Relaxed structures from a DFT study of Cl at the Σ11 (113)[1-10] symmetric tilt grain boundary in fcc Rh

They can include metastable forms and reference structures, such as a clean host or a free molecule. Learned potentials proposed many of the starting structures, and made any amorphous part.

A periodic cell (ClRh167), relaxed in r2SCAN with the first 21 atoms held:
168
Lattice="9.4061 4.4566 0 0 8.9132 0 0 0 27.7499" pbc="T T T"
Rh 1.344 3.24 0
Rh 4.031 3.24 0
Rh 6.719 3.24 0
Rh 0 7.696 0
Rh 2.687 7.696 0
Rh 5.375 7.696 0
Rh 8.062 7.696 0
Rh 0 1.211 1.266
Rh 1.344 5.667 1.266
Rh 4.031 5.668 1.266
Rh 6.719 5.668 1.266
Rh 2.687 10.124 1.266
Rh 5.375 10.124 1.266
Rh 8.062 10.124 1.266
Rh 0 1.211 26.484
Rh 1.344 5.667 26.484
Rh 4.031 5.668 26.484
Rh 6.719 5.668 26.484
Rh 2.687 10.124 26.484
Rh 5.375 10.124 26.484
Rh 8.062 10.124 26.484
Rh 2.686 3.652 2.325
Rh 5.373 3.652 2.326
Rh 1.342 8.107 2.324
Rh 4.03 8.107 2.324
Rh 6.717 8.108 2.327
Rh 9.404 8.108 2.324
Rh 8.06 12.564 2.324
Rh 1.343 1.632 3.504
Rh 2.687 6.089 3.505
Rh 5.375 6.089 3.506
Rh 8.06 6.089 3.505
Rh 4.032 10.546 3.505
Rh 6.717 10.546 3.506
Rh 9.405 10.545 3.505
Rh 1.342 4.058 4.644
Rh 4.03 4.058 4.643
Rh 6.718 4.057 4.642
Rh 2.686 8.513 4.641
Rh 5.373 8.514 4.642
Rh 8.061 8.515 4.642
Rh 9.405 12.97 4.64
Rh 0 2.033 5.784
Rh 2.683 2.032 5.784
Rh 1.341 6.491 5.788
Rh 4.028 6.49 5.787
Rh 6.72 6.492 5.796
Rh 5.368 10.948 5.796
Rh 8.061 10.947 5.786
Rh 0 4.466 6.933
Rh 2.684 4.466 6.933
Rh 5.375 4.47 6.933
Rh 8.065 4.465 6.929
Rh 1.342 8.922 6.932
Rh 4.026 8.922 6.93
Rh 6.715 8.927 6.932
Rh 1.343 2.443 8.079
Rh 4.035 2.443 8.069
Rh -0.001 6.9 8.078
Rh 2.686 6.899 8.078
Rh 5.369 6.905 8.072
Rh 8.056 6.9 8.068
Rh 6.721 11.361 8.072
Rh 0.002 0.421 9.224
Rh 1.343 4.873 9.238
Rh 4.036 4.877 9.22
Rh 6.722 4.878 9.221
Rh 2.681 9.335 9.225
Rh 5.367 9.334 9.222
Rh 8.053 9.334 9.219
Rh 2.696 2.828 10.331
Rh 9.394 7.284 10.327
Rh 5.376 2.851 10.351
Rh 1.341 7.305 10.365
Rh 4.028 7.304 10.361
Rh 6.712 7.307 10.352
Rh 8.059 11.76 10.359
Rh 2.736 5.305 11.514
Rh 5.388 5.287 11.54
Rh 8.079 5.297 11.543
Rh 6.699 9.745 11.54
Rh 4.009 9.753 11.544
Rh 9.351 9.769 11.511
Rh 1.341 0.832 11.555
Rh 4.069 3.247 12.608
Rh 6.709 3.275 12.607
Rh 2.703 7.74 12.61
Rh 5.38 7.73 12.607
Rh 8.02 7.705 12.609
Rh 9.383 12.199 12.611
Cl 1.303 3.729 12.819
Rh 9.377 5.624 13.897
Rh 4.037 5.683 13.877
Rh 6.709 5.678 13.884
Rh 1.34 5.816 13.915
Rh 2.706 10.086 13.894
Rh 5.374 10.134 13.884
Rh 8.044 10.143 13.88
Rh 1.339 3.193 15.111
Rh 4.024 3.247 15.137
Rh 6.71 3.256 15.148
Rh 5.372 7.713 15.148
Rh 8.058 7.703 15.139
Rh 2.697 7.71 15.162
Rh 9.385 12.167 15.163
Rh 1.341 0.807 16.207
Rh 2.692 5.272 16.212
Rh 5.373 5.271 16.205
Rh 8.053 5.279 16.223
Rh 4.033 9.736 16.221
Rh 6.714 9.728 16.205
Rh 9.394 9.728 16.212
Rh 0 2.835 17.388
Rh 2.678 2.836 17.386
Rh 5.372 2.837 17.392
Rh 1.34 7.288 17.39
Rh 4.031 7.293 17.392
Rh 6.712 7.293 17.393
Rh 8.053 11.748 17.393
Rh 1.34 4.864 18.523
Rh 4.026 4.864 18.524
Rh 6.714 4.865 18.529
Rh 9.403 4.865 18.529
Rh 2.683 9.322 18.53
Rh 5.371 9.322 18.53
Rh 8.059 9.321 18.524
Rh 1.341 2.436 19.67
Rh 4.027 2.436 19.671
Rh 2.684 6.892 19.672
Rh 5.372 6.891 19.672
Rh 8.061 6.893 19.67
Rh 6.715 11.348 19.672
Rh 9.404 11.349 19.672
Rh 2.684 4.461 20.817
Rh 5.371 4.459 20.817
Rh 8.059 4.46 20.819
Rh 1.341 8.916 20.819
Rh 4.029 8.917 20.819
Rh 6.716 8.915 20.817
Rh 9.403 8.917 20.817
Rh 2.683 2.027 21.962
Rh 1.34 6.484 21.962
Rh 4.028 6.484 21.963
Rh 6.716 6.483 21.963
Rh 9.403 6.484 21.962
Rh 5.371 10.941 21.963
Rh 8.058 10.94 21.963
Rh 1.341 4.053 23.106
Rh 4.028 4.054 23.107
Rh 6.716 4.053 23.108
Rh 2.686 8.51 23.107
Rh 5.372 8.509 23.108
Rh 8.06 8.51 23.107
Rh 9.403 12.966 23.107
Rh 1.341 1.628 24.245
Rh 2.685 6.085 24.246
Rh 5.373 6.085 24.246
Rh 8.061 6.085 24.245
Rh 4.028 10.542 24.246
Rh 6.716 10.541 24.246
Rh 9.405 10.541 24.246
Rh 2.685 3.649 25.426
Rh 5.372 3.648 25.426
Rh 1.341 8.105 25.426
Rh 4.029 8.105 25.426
Rh 6.716 8.105 25.426
Rh 9.403 8.105 25.426
Rh 8.06 12.562 25.426

A periodic cell (ClRh167), relaxed in r2SCAN with the first 21 atoms held:
168
Lattice="9.4061 4.4566 0 0 8.9132 0 0 0 27.7499" pbc="T T T"
Rh 1.344 3.24 0
Rh 4.031 3.24 0
Rh 6.719 3.24 0
Rh 0 7.696 0
Rh 2.687 7.696 0
Rh 5.375 7.696 0
Rh 8.062 7.696 0
Rh 0 1.211 1.266
Rh 1.344 5.667 1.266
Rh 4.031 5.668 1.266
Rh 6.719 5.668 1.266
Rh 2.687 10.124 1.266
Rh 5.375 10.124 1.266
Rh 8.062 10.124 1.266
Rh 0 1.211 26.484
Rh 1.344 5.667 26.484
Rh 4.031 5.668 26.484
Rh 6.719 5.668 26.484
Rh 2.687 10.124 26.484
Rh 5.375 10.124 26.484
Rh 8.062 10.124 26.484
Rh -0.001 3.65 2.321
Rh 2.686 3.65 2.323
Rh 5.373 3.65 2.321
Rh 1.342 8.107 2.323
Rh 4.03 8.107 2.323
Rh 6.718 8.107 2.324
Rh 8.06 12.563 2.324
Rh 1.344 1.631 3.504
Rh 2.687 6.087 3.504
Rh 5.375 6.087 3.504
Rh 8.063 6.087 3.504
Rh 4.03 10.544 3.504
Rh 6.717 10.544 3.504
Rh 9.405 10.543 3.504
Rh 1.343 4.054 4.641
Rh 4.031 4.054 4.641
Rh 6.718 4.056 4.641
Rh 2.686 8.511 4.64
Rh 5.376 8.511 4.64
Rh 8.063 8.512 4.64
Rh 9.403 12.968 4.638
Rh 0 2.032 5.785
Rh 2.686 2.031 5.787
Rh 1.342 6.485 5.783
Rh 4.03 6.485 5.783
Rh 6.719 6.486 5.784
Rh 5.373 10.944 5.786
Rh 8.059 10.944 5.784
Rh -0.001 4.464 6.931
Rh 2.687 4.462 6.932
Rh 5.375 4.463 6.93
Rh 8.066 4.465 6.936
Rh 1.344 8.92 6.926
Rh 4.03 8.919 6.925
Rh 6.716 8.921 6.932
Rh 1.343 2.442 8.077
Rh 4.031 2.441 8.078
Rh 0.001 6.895 8.068
Rh 2.687 6.894 8.071
Rh 5.375 6.894 8.066
Rh 8.061 6.9 8.073
Rh 6.72 11.355 8.075
Rh 1.34 4.871 9.222
Rh 4.03 4.869 9.22
Rh 6.72 4.869 9.219
Rh 9.4 4.871 9.21
Rh 2.685 9.326 9.212
Rh 5.381 9.327 9.212
Rh 8.063 9.327 9.219
Rh 1.339 7.294 10.346
Rh 4.035 7.288 10.337
Rh 2.68 2.832 10.38
Rh 5.377 2.845 10.363
Rh 6.719 7.289 10.358
Rh 9.404 7.301 10.365
Rh 8.067 11.748 10.364
Rh 1.304 0.83 11.5
Rh 2.681 5.269 11.538
Rh 5.385 5.285 11.528
Rh 8.062 5.281 11.54
Rh 4.06 9.74 11.467
Rh 6.729 9.736 11.528
Rh 9.397 9.743 11.543
Rh 1.337 3.273 12.615
Rh 4.032 3.301 12.606
Rh 6.717 3.261 12.606
Rh 0.001 7.728 12.608
Rh 2.687 7.657 12.561
Rh 5.383 7.708 12.595
Rh 8.059 7.716 12.608
Rh 1.331 5.676 13.874
Rh 4.048 5.679 13.874
Rh 6.712 5.679 13.874
Rh 9.373 5.697 13.874
Cl 2.976 9.626 13.873
Rh 5.384 10.122 13.874
Rh 8.031 10.141 13.873
Rh 1.337 3.272 15.134
Rh 4.031 3.299 15.143
Rh 6.717 3.26 15.144
Rh 0 7.728 15.142
Rh 8.059 7.716 15.143
Rh 2.687 7.657 15.189
Rh 5.383 7.708 15.154
Rh 1.304 0.83 16.249
Rh 2.681 5.269 16.21
Rh 5.385 5.286 16.221
Rh 8.062 5.281 16.208
Rh 6.73 9.737 16.221
Rh 9.398 9.744 16.206
Rh 4.06 9.741 16.281
Rh 2.68 2.833 17.368
Rh 5.377 2.845 17.386
Rh 1.339 7.293 17.403
Rh 4.036 7.288 17.411
Rh 6.719 7.289 17.392
Rh 9.404 7.301 17.384
Rh 8.068 11.748 17.385
Rh 1.34 4.869 18.528
Rh 4.03 4.867 18.53
Rh 6.719 4.868 18.531
Rh 9.399 4.87 18.54
Rh 2.685 9.324 18.537
Rh 5.381 9.325 18.537
Rh 8.063 9.326 18.53
Rh 1.343 2.442 19.673
Rh 4.03 2.441 19.671
Rh 0.001 6.896 19.681
Rh 2.686 6.895 19.679
Rh 5.374 6.895 19.683
Rh 8.061 6.9 19.676
Rh 6.719 11.355 19.674
Rh 2.687 4.462 20.818
Rh 5.375 4.462 20.819
Rh 8.066 4.465 20.813
Rh 1.344 8.92 20.823
Rh 4.03 8.919 20.824
Rh 6.716 8.922 20.817
Rh 9.405 8.92 20.819
Rh 0 2.031 21.964
Rh 2.686 2.03 21.963
Rh 1.342 6.485 21.967
Rh 4.03 6.484 21.967
Rh 6.719 6.486 21.966
Rh 5.373 10.944 21.964
Rh 8.059 10.943 21.966
Rh 1.343 4.055 23.109
Rh 4.031 4.055 23.108
Rh 6.718 4.056 23.109
Rh 2.686 8.512 23.109
Rh 5.375 8.512 23.11
Rh 8.062 8.512 23.11
Rh 9.403 12.969 23.111
Rh 1.344 1.63 24.246
Rh 2.687 6.086 24.246
Rh 5.375 6.086 24.247
Rh 8.063 6.087 24.246
Rh 4.03 10.544 24.247
Rh 6.717 10.544 24.246
Rh 9.405 10.543 24.246
Rh -0.001 3.649 25.429
Rh 2.686 3.65 25.427
Rh 5.372 3.649 25.429
Rh 1.342 8.105 25.427
Rh 4.03 8.106 25.427
Rh 6.717 8.105 25.427
Rh 8.06 12.562 25.427

A periodic cell (ClRh167), relaxed in r2SCAN with the first 21 atoms held:
168
Lattice="9.4061 4.4566 0 0 8.9132 0 0 0 27.7499" pbc="T T T"
Rh 1.344 3.24 0
Rh 4.031 3.24 0
Rh 6.719 3.24 0
Rh 0 7.696 0
Rh 2.687 7.696 0
Rh 5.375 7.696 0
Rh 8.062 7.696 0
Rh 0 1.211 1.266
Rh 1.344 5.667 1.266
Rh 4.031 5.668 1.266
Rh 6.719 5.668 1.266
Rh 2.687 10.124 1.266
Rh 5.375 10.124 1.266
Rh 8.062 10.124 1.266
Rh 0 1.211 26.484
Rh 1.344 5.667 26.484
Rh 4.031 5.668 26.484
Rh 6.719 5.668 26.484
Rh 2.687 10.124 26.484
Rh 5.375 10.124 26.484
Rh 8.062 10.124 26.484
Rh 2.686 3.649 2.322
Rh 5.375 3.65 2.325
Rh 1.342 8.106 2.321
Rh 4.03 8.107 2.323
Rh 6.716 8.107 2.325
Rh 9.404 8.106 2.323
Rh 8.06 12.563 2.323
Rh 1.343 1.629 3.504
Rh -0.001 6.086 3.501
Rh 2.687 6.086 3.502
Rh 5.375 6.086 3.502
Rh 8.062 6.087 3.503
Rh 4.03 10.544 3.503
Rh 6.717 10.543 3.502
Rh 1.343 4.053 4.641
Rh 4.03 4.053 4.639
Rh 6.723 4.055 4.647
Rh 0.001 8.51 4.639
Rh 2.684 8.51 4.639
Rh 5.369 8.511 4.647
Rh 8.061 8.509 4.639
Rh 0 2.03 5.786
Rh 2.684 2.03 5.786
Rh 1.342 6.483 5.784
Rh 4.026 6.485 5.78
Rh 6.716 6.487 5.784
Rh 5.373 10.944 5.784
Rh 8.064 10.942 5.779
Rh 2.687 4.46 6.928
Rh 5.373 4.461 6.927
Rh 8.058 4.462 6.922
Rh 1.342 8.921 6.932
Rh 4.034 8.919 6.922
Rh 6.719 8.918 6.927
Rh 9.405 8.916 6.927
Rh 1.343 2.437 8.096
Rh 4.03 2.438 8.076
Rh 0.003 6.897 8.068
Rh 2.684 6.897 8.069
Rh 5.372 6.887 8.073
Rh 8.063 6.894 8.076
Rh 6.721 11.343 8.072
Rh 0.003 0.417 9.213
Rh 1.343 4.86 9.221
Rh 4.03 4.876 9.215
Rh 6.717 4.872 9.212
Rh 2.683 9.331 9.214
Rh 5.375 9.329 9.211
Rh 8.061 9.332 9.214
Rh 1.342 7.269 10.323
Rh 4.021 7.311 10.34
Rh 8.07 11.767 10.339
Rh 2.689 2.839 10.355
Rh 5.376 2.843 10.354
Rh 6.715 7.3 10.353
Rh 9.401 7.295 10.355
Rh 2.696 5.267 11.539
Rh 5.362 5.279 11.543
Rh 8.008 5.283 11.506
Rh 4.083 9.741 11.507
Rh 6.729 9.735 11.542
Rh 9.394 9.722 11.539
Cl 1.339 9.504 12.226
Rh 4.026 3.248 12.593
Rh 1.342 3.297 12.597
Rh 6.709 3.256 12.605
Rh 2.742 7.656 12.609
Rh 5.38 7.713 12.605
Rh 8.064 7.704 12.593
Rh 9.347 12.11 12.61
Rh 1.341 5.683 13.893
Rh 4.037 5.675 13.884
Rh 6.701 5.689 13.883
Rh 5.386 10.145 13.882
Rh 8.05 10.129 13.884
Rh 2.765 10.184 13.95
Rh 9.322 5.728 13.95
Rh 6.716 3.263 15.145
Rh 5.372 7.72 15.145
Rh 1.34 3.275 15.158
Rh 4.038 3.265 15.15
Rh 2.687 7.709 15.157
Rh 8.05 7.721 15.151
Rh 9.401 12.165 15.158
Rh 1.343 0.813 16.23
Rh 2.688 5.275 16.21
Rh 5.376 5.285 16.214
Rh 8.052 5.274 16.232
Rh 4.039 9.731 16.232
Rh 6.716 9.742 16.214
Rh 9.402 9.732 16.211
Rh 2.686 2.84 17.393
Rh 5.372 2.849 17.395
Rh 1.342 7.292 17.394
Rh 4.032 7.298 17.394
Rh 6.717 7.306 17.395
Rh 9.405 7.296 17.394
Rh 8.058 11.755 17.395
Rh 1.342 4.873 18.531
Rh 4.029 4.873 18.531
Rh 6.712 4.876 18.537
Rh 9.403 4.87 18.533
Rh 2.688 9.327 18.533
Rh 5.378 9.332 18.537
Rh 8.061 9.33 18.531
Rh 1.343 2.442 19.675
Rh 4.03 2.441 19.675
Rh -0.001 6.897 19.677
Rh 2.687 6.898 19.677
Rh 5.373 6.899 19.676
Rh 8.061 6.898 19.676
Rh 6.718 11.356 19.676
Rh -0.001 4.465 20.82
Rh 2.686 4.465 20.82
Rh 5.372 4.465 20.823
Rh 8.061 4.464 20.822
Rh 1.342 8.922 20.82
Rh 4.03 8.921 20.822
Rh 6.718 8.921 20.822
Rh 2.685 2.032 21.964
Rh 1.341 6.488 21.965
Rh 4.029 6.487 21.966
Rh 6.716 6.488 21.966
Rh 9.404 6.488 21.964
Rh 5.372 10.944 21.966
Rh 8.06 10.944 21.966
Rh 1.342 4.057 23.11
Rh 4.029 4.056 23.11
Rh 6.716 4.056 23.11
Rh 2.686 8.513 23.109
Rh 5.374 8.513 23.11
Rh 8.061 8.513 23.109
Rh 9.404 12.97 23.109
Rh 1.342 1.631 24.247
Rh 2.686 6.087 24.247
Rh 5.374 6.088 24.247
Rh 8.061 6.087 24.247
Rh 4.03 10.544 24.248
Rh 6.717 10.544 24.247
Rh 9.405 10.544 24.247
Rh 2.685 3.649 25.427
Rh 5.372 3.65 25.428
Rh 1.342 8.106 25.427
Rh 4.029 8.106 25.428
Rh 6.717 8.106 25.428
Rh 9.404 8.106 25.428
Rh 8.061 12.563 25.428

A periodic cell (ClRh167), relaxed in r2SCAN with the first 21 atoms held:
168
Lattice="9.4061 4.4566 0 0 8.9132 0 0 0 27.7499" pbc="T T T"
Rh 1.344 3.24 0
Rh 4.031 3.24 0
Rh 6.719 3.24 0
Rh 0 7.696 0
Rh 2.687 7.696 0
Rh 5.375 7.696 0
Rh 8.062 7.696 0
Rh 0 1.211 1.266
Rh 1.344 5.667 1.266
Rh 4.031 5.668 1.266
Rh 6.719 5.668 1.266
Rh 2.687 10.124 1.266
Rh 5.375 10.124 1.266
Rh 8.062 10.124 1.266
Rh 0 1.211 26.484
Rh 1.344 5.667 26.484
Rh 4.031 5.668 26.484
Rh 6.719 5.668 26.484
Rh 2.687 10.124 26.484
Rh 5.375 10.124 26.484
Rh 8.062 10.124 26.484
Rh 2.686 3.65 2.325
Rh 5.374 3.652 2.325
Rh 1.342 8.106 2.323
Rh 4.029 8.106 2.324
Rh 6.716 8.107 2.325
Rh 9.404 8.108 2.325
Rh 8.061 12.565 2.325
Rh 1.342 1.63 3.504
Rh 0 6.09 3.506
Rh 2.687 6.086 3.505
Rh 5.373 6.09 3.507
Rh 8.057 6.088 3.501
Rh 4.032 10.544 3.504
Rh 6.722 10.545 3.501
Rh 1.342 4.057 4.645
Rh 4.031 4.057 4.645
Rh 6.719 4.058 4.641
Rh -0.001 8.515 4.641
Rh 2.687 8.508 4.639
Rh 5.374 8.515 4.642
Rh 8.059 8.515 4.64
Rh 2.685 2.024 5.767
Rh 1.34 6.49 5.791
Rh 4.03 6.49 5.791
Rh 6.718 6.489 5.787
Rh 9.4 6.489 5.786
Rh 5.377 10.946 5.787
Rh 8.059 10.945 5.787
Rh 2.687 4.477 6.938
Rh 5.388 4.474 6.928
Rh 8.069 4.461 6.942
Rh 1.342 8.915 6.924
Rh 4.031 8.916 6.925
Rh 6.71 8.918 6.941
Rh 9.391 8.93 6.927
Rh 1.284 2.446 8.028
Rh 4.088 2.447 8.031
Rh 2.687 6.909 8.085
Rh 5.379 6.903 8.082
Rh 8.048 6.898 8.081
Rh 6.731 11.354 8.081
Rh 9.401 11.358 8.082
Rh 1.326 4.914 9.226
Rh 4.047 4.915 9.224
Rh 6.718 4.87 9.233
Rh 9.4 4.875 9.248
Rh 2.686 9.269 9.249
Rh 5.378 9.333 9.248
Rh 8.061 9.327 9.233
Cl 2.677 2.677 9.921
Rh 5.42 2.835 10.396
Rh 1.332 7.287 10.38
Rh 4.039 7.287 10.381
Rh 6.71 7.289 10.378
Rh 9.357 7.291 10.397
Rh 8.068 11.746 10.378
Rh 1.311 0.793 11.601
Rh 0.018 5.25 11.563
Rh 2.686 5.287 11.589
Rh 5.354 5.25 11.563
Rh 8.048 5.267 11.566
Rh 4.06 9.708 11.599
Rh 6.73 9.723 11.565
Rh 6.718 3.247 12.631
Rh 1.362 3.261 12.627
Rh 4.01 3.26 12.625
Rh 2.685 7.719 12.625
Rh 5.377 7.697 12.627
Rh 8.059 7.704 12.632
Rh 9.4 12.152 12.627
Rh 1.343 5.68 13.894
Rh 4.026 5.68 13.894
Rh 6.708 5.684 13.885
Rh 9.395 5.681 13.889
Rh 2.684 10.139 13.864
Rh 5.379 10.137 13.889
Rh 8.066 10.141 13.883
Rh 1.341 3.245 15.152
Rh 4.027 3.245 15.151
Rh 6.715 3.251 15.156
Rh 2.684 7.702 15.152
Rh 5.374 7.709 15.156
Rh 8.06 7.707 15.156
Rh 9.401 12.165 15.157
Rh 1.34 0.812 16.21
Rh 2.686 5.271 16.215
Rh 5.374 5.269 16.214
Rh 8.06 5.269 16.213
Rh 4.032 9.726 16.21
Rh 6.719 9.726 16.213
Rh 9.404 9.726 16.214
Rh 2.686 2.84 17.377
Rh 5.373 2.833 17.393
Rh 1.342 7.29 17.39
Rh 4.029 7.291 17.39
Rh 6.717 7.29 17.393
Rh 9.404 7.289 17.393
Rh 8.06 11.747 17.393
Rh 1.342 4.865 18.53
Rh 4.03 4.865 18.53
Rh 6.716 4.864 18.532
Rh 9.405 4.865 18.529
Rh 2.686 9.324 18.527
Rh 5.373 9.322 18.529
Rh 8.061 9.321 18.532
Rh 1.345 2.436 19.671
Rh 4.028 2.436 19.671
Rh 2.686 6.893 19.673
Rh 5.373 6.892 19.674
Rh 8.061 6.891 19.675
Rh 6.717 11.348 19.676
Rh 9.405 11.348 19.675
Rh 2.686 4.46 20.819
Rh 5.372 4.458 20.819
Rh 8.061 4.46 20.819
Rh 1.342 8.917 20.818
Rh 4.029 8.917 20.818
Rh 6.716 8.916 20.819
Rh 9.405 8.915 20.819
Rh 2.685 2.027 21.963
Rh 1.341 6.483 21.964
Rh 4.029 6.483 21.964
Rh 6.716 6.483 21.964
Rh 9.404 6.483 21.965
Rh 5.373 10.94 21.965
Rh 8.06 10.94 21.964
Rh 1.342 4.053 23.108
Rh 4.03 4.053 23.108
Rh 6.717 4.053 23.108
Rh 2.686 8.509 23.107
Rh 5.373 8.509 23.108
Rh 8.061 8.509 23.108
Rh 9.405 12.966 23.108
Rh 1.343 1.628 24.246
Rh 2.686 6.085 24.246
Rh 5.374 6.085 24.246
Rh 8.062 6.085 24.246
Rh 4.029 10.541 24.246
Rh 6.718 10.541 24.246
Rh 9.405 10.542 24.246
Rh 2.685 3.648 25.427
Rh 5.373 3.648 25.428
Rh 1.342 8.105 25.426
Rh 4.029 8.105 25.426
Rh 6.716 8.105 25.427
Rh 9.404 8.105 25.427
Rh 8.06 12.562 25.427

A periodic cell (ClRh168), relaxed in r2SCAN with the first 21 atoms held:
169
Lattice="9.4061 4.4566 0 0 8.9132 0 0 0 27.7499" pbc="T T T"
Rh 1.344 3.24 0
Rh 4.031 3.24 0
Rh 6.719 3.24 0
Rh 0 7.696 0
Rh 2.687 7.696 0
Rh 5.375 7.696 0
Rh 8.062 7.696 0
Rh 0 1.211 1.266
Rh 1.344 5.667 1.266
Rh 4.031 5.668 1.266
Rh 6.719 5.668 1.266
Rh 2.687 10.124 1.266
Rh 5.375 10.124 1.266
Rh 8.062 10.124 1.266
Rh 0 1.211 26.484
Rh 1.344 5.667 26.484
Rh 4.031 5.668 26.484
Rh 6.719 5.668 26.484
Rh 2.687 10.124 26.484
Rh 5.375 10.124 26.484
Rh 8.062 10.124 26.484
Rh -0.001 3.651 2.318
Rh 2.686 3.651 2.318
Rh 5.372 3.651 2.317
Rh 1.342 8.107 2.317
Rh 4.029 8.108 2.317
Rh 6.717 8.107 2.316
Rh 8.061 12.564 2.315
Rh 1.343 1.633 3.495
Rh 0 6.089 3.497
Rh 2.687 6.09 3.497
Rh 5.374 6.089 3.496
Rh 8.061 6.089 3.494
Rh 4.03 10.546 3.495
Rh 6.719 10.546 3.494
Rh 1.343 4.057 4.63
Rh 4.03 4.057 4.63
Rh 6.719 4.056 4.625
Rh 0 8.514 4.626
Rh 2.686 8.515 4.628
Rh 5.373 8.514 4.626
Rh 8.06 8.514 4.625
Rh 2.685 2.034 5.771
Rh 1.342 6.493 5.772
Rh 4.028 6.493 5.772
Rh 6.713 6.49 5.766
Rh 9.402 6.491 5.768
Rh 5.374 10.948 5.768
Rh 8.063 10.947 5.766
Rh 2.686 4.468 6.911
Rh 5.373 4.469 6.912
Rh 8.061 4.47 6.909
Rh 1.343 8.925 6.911
Rh 4.029 8.925 6.911
Rh 6.716 8.926 6.909
Rh 9.405 8.926 6.912
Rh 1.337 2.442 8.049
Rh 4.037 2.442 8.049
Rh 8.051 6.903 8.041
Rh 6.729 11.359 8.041
Rh 0 6.904 8.054
Rh 2.687 6.899 8.057
Rh 5.373 6.904 8.055
Rh 1.337 4.875 9.196
Rh 4.036 4.874 9.197
Rh 6.722 4.883 9.194
Rh 9.4 4.878 9.192
Rh 2.686 9.326 9.187
Rh 5.378 9.334 9.192
Rh 8.056 9.34 9.193
Rh 2.686 2.826 10.293
Rh 5.389 2.849 10.308
Rh 1.333 7.303 10.339
Rh 4.038 7.303 10.339
Rh 6.718 7.316 10.332
Rh 9.387 7.306 10.307
Rh 8.059 11.772 10.332
Rh 2.686 5.319 11.426
Rh 1.336 0.803 11.49
Rh 5.408 5.296 11.497
Rh 8.06 5.3 11.518
Rh 4.036 9.715 11.49
Rh 6.718 9.758 11.518
Rh 9.37 9.752 11.497
Rh 1.242 3.167 12.527
Rh 4.128 3.166 12.527
Rh 6.732 3.277 12.595
Rh 5.395 7.745 12.583
Rh 8.045 7.734 12.595
Rh 2.684 7.763 12.576
Rh 9.382 12.202 12.583
Cl 2.685 4.199 13.876
Rh 9.369 5.649 13.873
Rh 6.731 5.694 13.872
Rh 1.234 5.871 13.874
Rh 4.133 5.873 13.875
Rh 2.683 10.068 13.874
Rh 5.404 10.105 13.873
Rh 8.043 10.149 13.873
Rh 1.24 3.164 15.222
Rh 4.13 3.166 15.222
Rh 6.732 3.278 15.155
Rh 5.396 7.745 15.167
Rh 8.044 7.734 15.155
Rh 2.684 7.762 15.175
Rh 9.38 12.202 15.167
Rh 8.061 5.302 16.229
Rh 6.718 9.759 16.229
Rh 1.336 0.803 16.259
Rh 2.686 5.321 16.323
Rh 5.408 5.298 16.25
Rh 4.036 9.716 16.259
Rh 9.371 9.754 16.25
Rh 5.391 2.849 17.441
Rh 1.333 7.303 17.41
Rh 4.039 7.303 17.409
Rh 6.719 7.316 17.417
Rh 9.386 7.306 17.442
Rh 8.059 11.773 17.418
Rh 2.687 2.826 17.454
Rh 1.337 4.873 18.553
Rh 4.035 4.873 18.553
Rh 6.722 4.881 18.556
Rh 9.4 4.876 18.557
Rh 2.686 9.324 18.563
Rh 5.378 9.333 18.557
Rh 8.056 9.338 18.556
Rh 1.337 2.442 19.7
Rh 4.037 2.442 19.7
Rh 0 6.905 19.695
Rh 2.687 6.9 19.692
Rh 5.373 6.905 19.694
Rh 8.051 6.904 19.708
Rh 6.729 11.36 19.708
Rh 2.686 4.468 20.838
Rh 5.373 4.47 20.837
Rh 8.061 4.47 20.84
Rh 1.343 8.925 20.839
Rh 4.029 8.925 20.839
Rh 6.717 8.927 20.84
Rh 9.405 8.926 20.837
Rh 2.685 2.034 21.979
Rh 1.343 6.492 21.978
Rh 4.028 6.492 21.977
Rh 6.713 6.489 21.983
Rh 9.402 6.49 21.981
Rh 5.375 10.947 21.981
Rh 8.063 10.946 21.984
Rh 1.342 4.059 23.119
Rh 4.03 4.059 23.119
Rh 6.718 4.058 23.125
Rh -0.001 8.515 23.123
Rh 2.686 8.516 23.121
Rh 5.373 8.515 23.123
Rh 8.06 8.514 23.125
Rh 1.343 1.633 24.255
Rh -0.001 6.089 24.254
Rh 2.686 6.089 24.254
Rh 5.373 6.089 24.254
Rh 8.061 6.089 24.256
Rh 4.03 10.546 24.255
Rh 6.718 10.545 24.256
Rh 5.372 3.65 25.433
Rh 2.686 3.65 25.432
Rh 1.342 8.106 25.433
Rh 4.029 8.107 25.433
Rh 6.717 8.106 25.435
Rh 9.405 8.107 25.432
Rh 8.061 12.563 25.435
